Relaxed structures from a DFT study of interstitial O at the metastable form of the coincidence interface of Al-terminated θ-CuAl2(001) with N-terminated WC-type TaN(0001)

They can include metastable forms and reference structures, such as a clean host or a free molecule. Learned potentials proposed many of the starting structures, and made any amorphous part.

A periodic cell (Al70Cu35N60OTa45), relaxed in r2SCAN with the first 48 atoms held:
211
Lattice="6.0007 6.0007 0 -12.0015 6.0007 0 1.5466 -1.2578 23.6513" pbc="T T T"
Al -7.892 7.924 0.047
Al -6.105 5.568 0.12
Cu -2.652 1.959 0.206
Cu -4.352 3.866 0.343
Cu -5.018 10.538 0.312
Cu 1.978 3.51 0.372
Ta -8.828 6.54 19.531
Ta 0.406 1.334 19.592
Ta -2.414 2.139 19.618
Ta -5.202 2.934 19.637
Ta 2.379 3.336 19.554
Ta -8.042 3.743 19.617
Ta -0.398 4.147 19.63
Ta 4.409 5.306 19.619
Ta -6.038 5.78 19.596
Ta 1.585 6.112 19.632
Ta -4.007 7.711 19.58
Ta -6.847 8.548 19.637
Ta -4.772 10.523 19.595
Ta -3.206 4.921 19.688
Ta -1.187 6.921 19.667
N 3.502 2.132 20.94
N -4.922 4.561 20.943
N -5.625 7.399 20.919
N 1.612 0.13 20.959
N -1.195 0.928 21.035
N -3.982 1.686 20.997
N 0.813 2.938 20.982
N -1.954 3.702 20.976
N 5.672 4.163 21.024
N 2.797 4.888 21.023
N -7.68 5.395 20.961
N 0.007 5.747 20.972
N -2.795 6.582 20.977
N -3.623 9.255 21.001
N -0.79 8.56 21.191
Al 0.096 -0.261 22.008
Al -0.747 2.615 22.022
Al -6.528 4.344 21.976
Al 3.145 6.457 22.017
Al -2.45 8.074 22.05
Al -5.279 8.895 21.996
Al 3.174 0.556 22.096
Al 2.391 3.307 22.133
Cu -4.434 6.116 22.146
Al 0.831 8.003 22.429
Cu -2.296 4.646 22.769
Al 0.194 5.395 22.819
Cu -0.265 2.605 0.237
Cu 0.587 7.7 0.604
Cu 4.318 4.402 0.669
Cu -1.964 4.679 0.664
Cu -8.523 5.158 0.681
Cu -5.368 7.975 0.709
Al -10.354 6.824 0.998
Al 2.29 5.929 1.379
Al -3.258 8.924 1.645
Al -1.055 0.686 1.724
Al -3.901 6.033 1.693
Al -1.286 6.927 2.034
Al 0.153 4.276 2.134
Al -5.904 3.79 2.241
Al -3.093 2.731 2.325
Al -7.173 6.742 2.283
Al -8.899 8.741 2.392
Al -6.014 9.84 2.38
Cu 0.798 1.921 2.998
Cu -8.074 4.608 3.076
Cu -2.12 4.84 3.126
Cu 0.853 7.557 3.14
Cu -5.08 7.689 3.147
Cu 3.897 4.869 3.156
Al -9.252 6.696 4.198
Al 5.914 5.771 4.346
Al -4.157 9.824 4.292
Al -1.175 2.741 4.358
Al -6.057 5.639 4.448
Al -3.097 6.795 4.369
Al 2.899 6.78 4.421
Al -1.164 8.657 4.432
Al -4.222 3.759 4.48
Al 1.769 3.857 4.516
Al -7.255 8.628 4.509
Al -0.109 5.699 4.56
Cu 0.827 1.74 5.533
Cu -8.178 4.804 5.473
Cu -2.155 4.771 5.528
Cu -5.155 7.768 5.519
Cu 3.878 4.755 5.599
Cu 0.841 7.694 5.667
Al -3.135 8.765 6.506
Al -3.045 2.732 6.639
Al -1.178 0.798 6.701
Al 2.889 2.612 6.677
Al -6.195 3.775 6.748
Al -4.206 5.679 6.665
Al -10.207 5.825 6.683
Al -0.105 3.647 6.808
Al -7.145 6.784 6.771
Al -1.283 6.794 6.843
Al -6.289 9.752 6.804
Al 1.954 5.578 6.859
Cu -8.217 4.751 7.937
Cu -2.077 4.649 7.957
Cu -5.046 7.76 7.968
Al 0.985 7.717 8.184
Cu -4.304 3.966 8.614
Al -4.555 10.13 8.61
Cu -2.333 1.983 8.93
Cu -2.763 8.488 8.856
Al 0.281 1.48 8.972
Al 4.297 5.358 8.977
Al -8.879 6.85 8.997
Al 2.253 3.463 9.082
Al -6.122 5.726 9.103
Cu -6.575 3.247 9.248
Al -3.401 6.249 9.161
Cu -7.029 8.704 9.164
Cu -0.238 3.974 9.328
Cu -0.923 6.588 9.323
Cu 1.82 5.881 9.355
O -4.765 10.543 10.331
Al 3.993 3.735 11.246
Al 5.979 5.758 11.191
Al -7.21 6.965 11.217
Al 0.479 7.313 11.244
Al -2.285 8.034 11.203
Al -5.251 8.967 11.24
Al 1.964 1.748 11.267
Al -0.896 2.585 11.264
Al 1.177 4.542 11.32
Al -9.223 4.974 11.272
Al -1.576 5.254 11.281
Al 3.146 6.604 11.275
Al -6.339 4.151 11.373
Al -4.434 6.068 11.409
N -1.213 0.939 12.322
N 5.586 4.143 12.348
N -7.625 5.334 12.328
N -5.605 7.359 12.323
N -8.406 8.127 12.341
N -3.577 9.304 12.283
N 1.585 0.145 12.353
N 0.801 2.918 12.363
N -1.95 3.75 12.407
N -4.863 4.582 12.447
N 2.815 4.911 12.359
N 0.008 5.722 12.401
N -2.784 6.525 12.371
N 1.976 7.672 12.402
N -0.788 8.51 12.362
Ta 0.385 1.334 13.81
Ta -2.426 2.149 13.782
Ta -5.188 2.929 13.795
Ta 2.399 3.327 13.822
Ta -8.01 3.722 13.808
Ta -0.4 4.128 13.839
Ta -3.205 4.914 13.799
Ta 4.393 5.337 13.809
Ta -6.022 5.745 13.835
Ta 1.599 6.124 13.837
Ta -8.814 6.534 13.808
Ta -1.198 6.926 13.836
Ta -3.996 7.739 13.808
Ta -6.806 8.54 13.809
Ta -4.81 10.536 13.797
N 1.586 0.131 15.237
N -1.217 0.939 15.244
N 3.594 2.135 15.241
N 5.593 4.137 15.241
N -7.617 5.328 15.248
N -5.606 7.344 15.25
N -3.607 9.334 15.24
N -4.01 1.737 15.254
N 0.791 2.928 15.255
N -2.014 3.735 15.255
N -4.811 4.536 15.253
N 2.799 4.934 15.256
N -0.011 5.738 15.278
N -2.809 6.529 15.259
N -0.804 8.535 15.257
Ta 0.386 1.331 16.698
Ta -2.41 2.133 16.712
Ta -5.208 2.933 16.721
Ta 2.393 3.334 16.697
Ta -8.002 3.725 16.708
Ta -0.411 4.133 16.724
Ta -3.208 4.93 16.729
Ta 4.396 5.335 16.708
Ta -6.006 5.732 16.71
Ta 1.594 6.136 16.724
Ta -8.809 6.529 16.685
Ta -1.205 6.932 16.733
Ta -4.003 7.726 16.705
Ta -6.805 8.535 16.704
Ta -4.807 10.528 16.698
N 1.579 0.133 18.11
N -1.212 0.931 18.133
N 3.588 2.14 18.108
N 0.785 2.93 18.122
N 5.593 4.135 18.137
N 2.8 4.939 18.134
N -7.615 5.333 18.122
N -5.624 7.348 18.122
N -3.606 9.33 18.126
N -4.013 1.74 18.155
N -2.018 3.737 18.161
N -4.812 4.537 18.162
N -0.011 5.74 18.159
N -2.8 6.518 18.162
N -0.807 8.539 18.158

A periodic cell (Al70Cu35N60OTa45), relaxed in r2SCAN with the first 48 atoms held:
211
Lattice="6.0007 6.0007 0 -12.0015 6.0007 0 1.5466 -1.2578 23.6513" pbc="T T T"
Al -7.892 7.924 0.047
Al -6.105 5.568 0.12
Cu -2.652 1.959 0.206
Cu -4.352 3.866 0.343
Cu -5.018 10.538 0.312
Cu 1.978 3.51 0.372
Ta -8.828 6.54 19.531
Ta 0.406 1.334 19.592
Ta -2.414 2.139 19.618
Ta -5.202 2.934 19.637
Ta 2.379 3.336 19.554
Ta -8.042 3.743 19.617
Ta -0.398 4.147 19.63
Ta 4.409 5.306 19.619
Ta -6.038 5.78 19.596
Ta 1.585 6.112 19.632
Ta -4.007 7.711 19.58
Ta -6.847 8.548 19.637
Ta -4.772 10.523 19.595
Ta -3.206 4.921 19.688
Ta -1.187 6.921 19.667
N 3.502 2.132 20.94
N -4.922 4.561 20.943
N -5.625 7.399 20.919
N 1.612 0.13 20.959
N -1.195 0.928 21.035
N -3.982 1.686 20.997
N 0.813 2.938 20.982
N -1.954 3.702 20.976
N 5.672 4.163 21.024
N 2.797 4.888 21.023
N -7.68 5.395 20.961
N 0.007 5.747 20.972
N -2.795 6.582 20.977
N -3.623 9.255 21.001
N -0.79 8.56 21.191
Al 0.096 -0.261 22.008
Al -0.747 2.615 22.022
Al -6.528 4.344 21.976
Al 3.145 6.457 22.017
Al -2.45 8.074 22.05
Al -5.279 8.895 21.996
Al 3.174 0.556 22.096
Al 2.391 3.307 22.133
Cu -4.434 6.116 22.146
Al 0.831 8.003 22.429
Cu -2.296 4.646 22.769
Al 0.194 5.395 22.819
Cu -0.265 2.607 0.243
Cu 0.59 7.696 0.608
Cu 4.335 4.389 0.678
Cu -1.97 4.692 0.663
Cu -8.523 5.165 0.685
Cu -5.392 7.983 0.728
Al -10.353 6.831 1.001
Al 2.303 5.929 1.367
Al -3.267 8.932 1.618
Al -1.051 0.689 1.717
Al -3.906 6.048 1.701
Al -1.294 6.963 2.049
Al 0.144 4.311 2.108
Al -5.912 3.802 2.245
Al -3.085 2.747 2.325
Al -7.169 6.739 2.289
Al -8.887 8.75 2.39
Al -5.972 9.889 2.402
Cu 0.797 1.955 2.981
Cu -8.09 4.603 3.08
Cu -2.122 4.863 3.128
Cu 3.905 4.883 3.157
Cu 0.856 7.596 3.151
Cu -5.08 7.707 3.169
Al -9.242 6.72 4.196
Al -1.175 2.767 4.359
Al 5.912 5.8 4.356
Al -3.091 6.822 4.399
Al 2.904 6.806 4.42
Al -4.143 9.803 4.358
Al -4.214 3.792 4.48
Al 1.754 3.909 4.475
Al -6.054 5.66 4.462
Al -7.235 8.653 4.493
Al -1.168 8.674 4.47
Al -0.114 5.742 4.553
Cu 0.824 1.776 5.522
Cu -8.183 4.799 5.467
Cu -2.154 4.79 5.533
Cu -5.123 7.797 5.55
Cu 3.873 4.793 5.604
Cu 0.865 7.74 5.683
Al 2.889 2.694 6.582
Al -10.254 5.766 6.611
Al -1.209 0.861 6.68
Al -3.069 2.816 6.691
Al -4.199 5.73 6.702
Al -7.149 6.828 6.717
Al -3.13 8.796 6.748
Al -0.138 3.683 6.82
Al -6.178 3.834 6.75
Al -1.228 6.804 6.817
Al -6.235 9.803 6.764
Al 1.933 5.63 6.856
Cu -8.236 4.824 7.885
Cu -2.118 4.77 7.99
Cu -5.11 7.88 7.981
Al 0.981 7.793 8.239
Cu -4.328 4.059 8.717
Al -8.973 7.026 8.654
Cu -2.287 1.99 8.941
Al -5.021 10.623 8.915
Al 0.263 1.483 8.982
Al 4.254 5.381 8.969
Al 2.203 3.502 9.054
Al -6.094 5.777 9.059
Al -3.354 6.561 9.104
Cu -6.765 3.256 9.193
Cu -7.017 8.85 9.186
Cu -0.286 4.008 9.329
Cu -0.897 6.611 9.327
Cu -3.258 9.051 9.315
Cu 1.783 5.899 9.358
O -8.841 6.502 10.372
Al -9.213 4.891 11.236
Al 5.946 5.784 11.235
Al -7.216 6.955 11.225
Al -2.268 8.025 11.226
Al -5.206 8.939 11.184
Al 1.977 1.718 11.268
Al -0.882 2.594 11.269
Al 3.995 3.734 11.258
Al -6.345 4.151 11.342
Al 1.172 4.531 11.322
Al -1.574 5.25 11.267
Al 3.137 6.596 11.274
Al 0.48 7.296 11.258
Al -4.429 6.066 11.368
N 1.566 0.117 12.347
N -1.222 0.945 12.324
N 5.603 4.143 12.323
N -7.619 5.311 12.335
N -5.598 7.359 12.309
N 3.595 2.139 12.356
N 0.802 2.913 12.367
N -1.949 3.75 12.406
N -4.862 4.58 12.424
N 2.811 4.91 12.358
N 0.006 5.718 12.399
N -2.784 6.516 12.358
N 1.976 7.67 12.402
N -0.78 8.51 12.354
N -3.608 9.321 12.359
Ta 0.383 1.33 13.812
Ta -2.428 2.15 13.781
Ta -5.188 2.929 13.79
Ta 2.4 3.324 13.822
Ta -8.009 3.722 13.813
Ta -0.401 4.127 13.841
Ta -3.206 4.913 13.792
Ta 4.39 5.338 13.812
Ta -6.02 5.74 13.822
Ta 1.598 6.122 13.838
Ta -8.813 6.527 13.797
Ta -1.199 6.923 13.835
Ta -4.002 7.736 13.81
Ta -6.805 8.539 13.801
Ta -4.813 10.532 13.804
N 1.585 0.129 15.237
N -1.219 0.938 15.246
N 3.595 2.132 15.237
N 5.591 4.135 15.243
N -4.811 4.535 15.247
N -7.617 5.327 15.244
N -5.607 7.342 15.246
N -3.609 9.331 15.245
N -4.011 1.736 15.253
N 0.79 2.928 15.256
N -2.015 3.735 15.255
N 2.798 4.932 15.257
N -0.012 5.738 15.278
N -2.809 6.527 15.258
N -0.803 8.533 15.256
Ta 0.386 1.329 16.698
Ta -2.41 2.132 16.712
Ta -5.208 2.932 16.72
Ta 2.393 3.332 16.697
Ta -8.002 3.724 16.708
Ta -0.412 4.132 16.724
Ta -3.209 4.929 16.727
Ta 4.396 5.333 16.709
Ta -6.006 5.731 16.706
Ta 1.593 6.135 16.724
Ta -8.809 6.527 16.682
Ta -1.205 6.931 16.732
Ta -4.003 7.724 16.705
Ta -6.806 8.533 16.702
Ta -4.807 10.527 16.698
N 1.579 0.133 18.11
N -1.212 0.931 18.133
N 3.588 2.139 18.107
N 0.785 2.93 18.122
N 5.593 4.133 18.137
N 2.8 4.938 18.134
N -7.615 5.333 18.121
N -5.625 7.347 18.122
N -3.606 9.329 18.126
N -4.013 1.739 18.155
N -2.018 3.736 18.161
N -4.812 4.536 18.16
N -0.011 5.74 18.159
N -2.8 6.517 18.161
N -0.807 8.538 18.158

A periodic cell (Al70Cu35N60OTa45), relaxed in r2SCAN with the first 48 atoms held:
211
Lattice="6.0007 6.0007 0 -12.0015 6.0007 0 1.5466 -1.2578 23.6513" pbc="T T T"
Al -7.892 7.924 0.047
Al -6.105 5.568 0.12
Cu -2.652 1.959 0.206
Cu -4.352 3.866 0.343
Cu -5.018 10.538 0.312
Cu 1.978 3.51 0.372
Ta -8.828 6.54 19.531
Ta 0.406 1.334 19.592
Ta -2.414 2.139 19.618
Ta -5.202 2.934 19.637
Ta 2.379 3.336 19.554
Ta -8.042 3.743 19.617
Ta -0.398 4.147 19.63
Ta 4.409 5.306 19.619
Ta -6.038 5.78 19.596
Ta 1.585 6.112 19.632
Ta -4.007 7.711 19.58
Ta -6.847 8.548 19.637
Ta -4.772 10.523 19.595
Ta -3.206 4.921 19.688
Ta -1.187 6.921 19.667
N 3.502 2.132 20.94
N -4.922 4.561 20.943
N -5.625 7.399 20.919
N 1.612 0.13 20.959
N -1.195 0.928 21.035
N -3.982 1.686 20.997
N 0.813 2.938 20.982
N -1.954 3.702 20.976
N 5.672 4.163 21.024
N 2.797 4.888 21.023
N -7.68 5.395 20.961
N 0.007 5.747 20.972
N -2.795 6.582 20.977
N -3.623 9.255 21.001
N -0.79 8.56 21.191
Al 0.096 -0.261 22.008
Al -0.747 2.615 22.022
Al -6.528 4.344 21.976
Al 3.145 6.457 22.017
Al -2.45 8.074 22.05
Al -5.279 8.895 21.996
Al 3.174 0.556 22.096
Al 2.391 3.307 22.133
Cu -4.434 6.116 22.146
Al 0.831 8.003 22.429
Cu -2.296 4.646 22.769
Al 0.194 5.395 22.819
Cu -0.267 2.595 0.229
Cu 0.572 7.708 0.602
Cu 4.329 4.398 0.686
Cu -1.971 4.682 0.664
Cu -8.526 5.168 0.701
Cu -5.398 7.99 0.731
Al -10.379 6.831 1.019
Al 2.273 5.919 1.362
Al -3.915 6.054 1.695
Al -3.28 8.941 1.658
Al -1.087 0.72 1.786
Al -1.304 6.939 2.034
Al 0.135 4.249 2.136
Al -5.955 3.814 2.238
Al -3.113 2.741 2.324
Al -7.183 6.735 2.297
Al -8.922 8.735 2.409
Al -5.986 9.896 2.412
Cu 0.789 1.911 3.057
Cu -8.115 4.62 3.123
Cu -2.147 4.852 3.122
Cu 0.823 7.601 3.138
Cu 3.885 4.868 3.17
Cu -5.099 7.707 3.173
Al -9.273 6.723 4.264
Al -1.204 2.735 4.368
Al 5.896 5.785 4.407
Al -3.109 6.819 4.391
Al 2.86 6.777 4.404
Al -4.167 9.808 4.384
Al -4.253 3.789 4.472
Al 1.73 3.857 4.538
Al -6.092 5.664 4.487
Al -0.135 5.734 4.526
Al -7.259 8.643 4.511
Al -1.198 8.674 4.47
Cu -8.209 4.804 5.524
Cu -2.186 4.783 5.522
Cu 3.842 4.754 5.617
Cu -5.146 7.791 5.552
Cu 0.774 1.756 5.65
Cu 0.827 7.729 5.666
Al -1.332 0.828 6.67
Al 2.885 2.633 6.688
Al -3.119 2.813 6.671
Al -4.224 5.719 6.686
Al -10.225 5.79 6.734
Al -3.15 8.785 6.727
Al -6.203 3.823 6.76
Al -0.17 3.788 6.752
Al -7.166 6.818 6.776
Al -1.244 6.776 6.817
Al -6.239 9.79 6.779
Al 1.917 5.635 6.87
Cu -2.137 4.724 7.997
Cu -8.254 4.787 7.967
Cu -5.101 7.843 7.988
Al 0.958 7.778 8.218
Al 0.413 1.668 8.533
Cu -4.37 4.053 8.684
Cu -2.353 1.967 8.91
Al 4.312 5.36 8.976
Al -8.826 6.897 8.996
Al -4.957 10.488 8.953
Al 2.347 3.527 9.105
Al -6.154 5.771 9.097
Al -3.387 6.463 9.117
Cu -6.731 3.238 9.218
Cu -7.02 8.764 9.177
Cu -0.195 4.106 9.271
Cu -0.935 6.638 9.324
Cu -3.179 8.895 9.256
Cu 1.808 5.926 9.362
O 0.369 1.333 10.346
Al -0.858 2.566 11.201
Al -9.219 4.912 11.18
Al 5.951 5.762 11.239
Al -7.219 6.966 11.237
Al 0.492 7.29 11.249
Al -2.261 8.007 11.235
Al -5.194 8.936 11.194
Al 1.956 1.747 11.268
Al 4.004 3.739 11.267
Al 1.191 4.543 11.322
Al -1.558 5.229 11.258
Al 3.149 6.616 11.271
Al -6.338 4.14 11.353
Al -4.418 6.056 11.38
N -1.227 0.936 12.345
N -7.632 5.325 12.299
N -10.403 6.115 12.329
N -5.596 7.354 12.301
N -8.403 8.126 12.339
N -3.598 9.323 12.332
N -6.394 10.133 12.332
N 0.81 2.935 12.379
N -1.935 3.74 12.397
N -4.859 4.576 12.429
N 2.82 4.914 12.366
N 0.011 5.721 12.397
N -2.78 6.511 12.365
N 1.978 7.672 12.408
N -0.776 8.507 12.358
Ta 0.387 1.333 13.802
Ta -2.42 2.149 13.776
Ta -5.185 2.928 13.792
Ta 2.403 3.326 13.823
Ta -8.01 3.724 13.803
Ta -0.395 4.125 13.834
Ta -3.2 4.91 13.792
Ta 4.394 5.338 13.815
Ta -6.019 5.741 13.819
Ta 1.602 6.124 13.84
Ta -8.812 6.524 13.795
Ta -1.195 6.922 13.835
Ta -3.998 7.736 13.805
Ta -6.8 8.536 13.803
Ta -4.804 10.532 13.795
N 1.589 0.128 15.233
N -1.214 0.938 15.245
N 3.598 2.13 15.237
N 5.596 4.133 15.241
N -4.809 4.535 15.247
N -7.615 5.326 15.241
N -5.604 7.34 15.245
N -3.605 9.332 15.239
N -4.008 1.737 15.254
N 0.794 2.927 15.253
N -2.011 3.735 15.253
N 2.801 4.933 15.259
N -0.01 5.738 15.278
N -2.807 6.527 15.256
N -0.802 8.534 15.255
Ta 0.389 1.329 16.695
Ta -2.408 2.133 16.71
Ta -5.206 2.932 16.719
Ta 2.395 3.332 16.696
Ta -8 3.724 16.706
Ta -0.409 4.132 16.721
Ta -3.207 4.929 16.726
Ta 4.398 5.333 16.708
Ta -6.005 5.73 16.704
Ta 1.596 6.135 16.724
Ta -8.807 6.527 16.68
Ta -1.203 6.931 16.731
Ta -4.001 7.724 16.703
Ta -6.804 8.533 16.702
Ta -4.805 10.527 16.695
N 1.581 0.133 18.109
N -1.21 0.931 18.133
N 3.589 2.139 18.107
N 0.786 2.929 18.121
N 5.594 4.133 18.137
N 2.801 4.938 18.135
N -7.614 5.332 18.12
N -5.623 7.347 18.121
N -3.605 9.329 18.125
N -4.012 1.739 18.155
N -2.017 3.736 18.161
N -4.811 4.536 18.16
N -0.01 5.74 18.159
N -2.8 6.517 18.161
N -0.807 8.538 18.158

A periodic cell (Al70Cu35N60OTa45), relaxed in r2SCAN with the first 48 atoms held:
211
Lattice="6.0007 6.0007 0 -12.0015 6.0007 0 1.5466 -1.2578 23.6513" pbc="T T T"
Al -7.892 7.924 0.047
Al -6.105 5.568 0.12
Cu -2.652 1.959 0.206
Cu -4.352 3.866 0.343
Cu -5.018 10.538 0.312
Cu 1.978 3.51 0.372
Ta -8.828 6.54 19.531
Ta 0.406 1.334 19.592
Ta -2.414 2.139 19.618
Ta -5.202 2.934 19.637
Ta 2.379 3.336 19.554
Ta -8.042 3.743 19.617
Ta -0.398 4.147 19.63
Ta 4.409 5.306 19.619
Ta -6.038 5.78 19.596
Ta 1.585 6.112 19.632
Ta -4.007 7.711 19.58
Ta -6.847 8.548 19.637
Ta -4.772 10.523 19.595
Ta -3.206 4.921 19.688
Ta -1.187 6.921 19.667
N 3.502 2.132 20.94
N -4.922 4.561 20.943
N -5.625 7.399 20.919
N 1.612 0.13 20.959
N -1.195 0.928 21.035
N -3.982 1.686 20.997
N 0.813 2.938 20.982
N -1.954 3.702 20.976
N 5.672 4.163 21.024
N 2.797 4.888 21.023
N -7.68 5.395 20.961
N 0.007 5.747 20.972
N -2.795 6.582 20.977
N -3.623 9.255 21.001
N -0.79 8.56 21.191
Al 0.096 -0.261 22.008
Al -0.747 2.615 22.022
Al -6.528 4.344 21.976
Al 3.145 6.457 22.017
Al -2.45 8.074 22.05
Al -5.279 8.895 21.996
Al 3.174 0.556 22.096
Al 2.391 3.307 22.133
Cu -4.434 6.116 22.146
Al 0.831 8.003 22.429
Cu -2.296 4.646 22.769
Al 0.194 5.395 22.819
Cu -0.254 2.592 0.249
Cu 0.606 7.682 0.617
Cu 4.332 4.377 0.656
Cu -1.948 4.648 0.678
Cu -8.508 5.121 0.685
Cu -5.333 7.919 0.719
Al -10.329 6.807 0.974
Al 2.297 5.905 1.358
Al -3.217 8.869 1.594
Al -1.048 0.662 1.689
Al -3.88 5.981 1.709
Al -1.261 6.863 2.047
Al 0.161 4.255 2.166
Al -3.131 2.68 2.343
Al -5.889 3.711 2.259
Al -7.16 6.681 2.293
Al -8.882 8.694 2.388
Al -6.016 9.736 2.356
Cu 0.809 1.884 2.962
Cu -8.051 4.535 3.092
Cu 3.916 4.836 3.096
Cu -2.113 4.782 3.156
Cu 0.843 7.47 3.192
Cu -5.063 7.609 3.181
Al 5.959 5.732 4.242
Al -9.244 6.62 4.173
Al -4.118 9.737 4.229
Al -1.18 2.663 4.332
Al -3.098 6.717 4.401
Al 2.898 6.698 4.428
Al 1.79 3.816 4.473
Al -6.054 5.529 4.483
Al -7.229 8.507 4.495
Al -1.171 8.594 4.495
Al -4.24 3.599 4.555
Al -0.129 5.633 4.633
Cu 0.862 1.665 5.48
Cu 3.984 4.639 5.488
Cu -8.191 4.744 5.512
Cu -5.151 7.679 5.548
Cu -2.166 4.667 5.568
Cu 0.818 7.574 5.809
Al 2.896 2.547 6.64
Al -1.118 0.661 6.665
Al -3.075 2.575 6.725
Al -4.274 5.525 6.686
Al -10.187 5.816 6.746
Al -3.545 9.106 6.72
Al -6.221 3.651 6.829
Al -7.16 6.695 6.784
Al -0.232 3.297 6.882
Al -1.789 7.084 6.855
Al -6.283 9.675 6.873
Al 2.317 5.372 6.978
Cu -0.003 5.64 7.275
Cu -2.153 4.61 7.978
Cu -8.203 4.712 8.044
Cu -5.139 7.653 7.996
Cu -4.306 3.696 8.645
Al 1.303 7.216 8.683
Cu -2.046 1.995 8.923
Al 0.427 1.353 8.982
Al 2.295 3.461 9.041
Al 4.404 5.339 8.998
Al -8.832 6.863 9.022
Cu -2.992 8.58 9.02
Al -4.781 10.39 8.975
Al -6.114 5.567 9.114
Al -3.514 6.195 9.151
Cu -6.977 8.761 9.23
Cu -0.235 3.953 9.302
Cu -1.136 6.603 9.292
Cu -0.543 9.004 9.298
O 1.592 6.307 10.311
Al -0.038 -0.212 11.232
Al 3.978 3.772 11.245
Al 1.167 4.625 11.23
Al -9.23 4.947 11.202
Al 3.146 6.689 11.24
Al -7.215 6.97 11.211
Al -2.315 8.039 11.235
Al -5.225 8.963 11.207
Al 1.95 1.76 11.278
Al -0.874 2.606 11.257
Al -1.6 5.262 11.274
Al 0.43 7.37 11.332
Al -6.347 4.147 11.372
Al -4.446 6.064 11.425
N 1.582 0.14 12.329
N -1.212 0.964 12.324
N 3.583 2.148 12.32
N 0.8 2.946 12.344
N 5.592 4.164 12.321
N 2.795 4.959 12.311
N -7.64 5.338 12.314
N -5.612 7.368 12.307
N -3.602 9.332 12.301
N -1.952 3.764 12.4
N -0.009 5.753 12.392
N -2.801 6.538 12.38
N 1.975 7.72 12.439
N -0.812 8.53 12.387
N -4.875 4.583 12.46
Ta 0.382 1.353 13.807
Ta -2.427 2.169 13.787
Ta -5.194 2.947 13.815
Ta 2.391 3.351 13.799
Ta -8.023 3.74 13.812
Ta -0.4 4.149 13.827
Ta -3.212 4.928 13.806
Ta 4.384 5.359 13.797
Ta -6.034 5.757 13.832
Ta 1.594 6.145 13.831
Ta -8.822 6.545 13.794
Ta -1.211 6.939 13.847
Ta -4.012 7.752 13.812
Ta -6.815 8.555 13.794
Ta -4.817 10.55 13.795
N 1.582 0.142 15.232
N -1.218 0.951 15.241
N 3.587 2.148 15.227
N 0.789 2.943 15.245
N 5.586 4.149 15.232
N 2.794 4.948 15.245
N -7.627 5.341 15.245
N -5.617 7.356 15.246
N -3.617 9.345 15.241
N -4.013 1.75 15.258
N -2.015 3.749 15.255
N -4.817 4.549 15.259
N -0.016 5.751 15.276
N -2.818 6.54 15.263
N -0.814 8.547 15.265
Ta 0.385 1.339 16.694
Ta -2.411 2.142 16.713
Ta -5.212 2.941 16.727
Ta 2.39 3.343 16.689
Ta -8.008 3.733 16.71
Ta -0.412 4.142 16.721
Ta -3.211 4.938 16.732
Ta 4.393 5.343 16.703
Ta -6.012 5.741 16.709
Ta 1.591 6.143 16.722
Ta -8.814 6.538 16.68
Ta -1.209 6.939 16.736
Ta -4.01 7.734 16.706
Ta -6.811 8.544 16.699
Ta -4.812 10.537 16.695
N 1.577 0.138 18.108
N -1.212 0.935 18.131
N 3.585 2.145 18.105
N 0.785 2.935 18.119
N 5.59 4.139 18.135
N 2.799 4.942 18.132
N -7.619 5.338 18.121
N -5.629 7.354 18.122
N -3.609 9.335 18.126
N -4.014 1.744 18.155
N -2.018 3.741 18.161
N -4.815 4.542 18.163
N -0.012 5.744 18.159
N -2.803 6.522 18.162
N -0.811 8.544 18.16
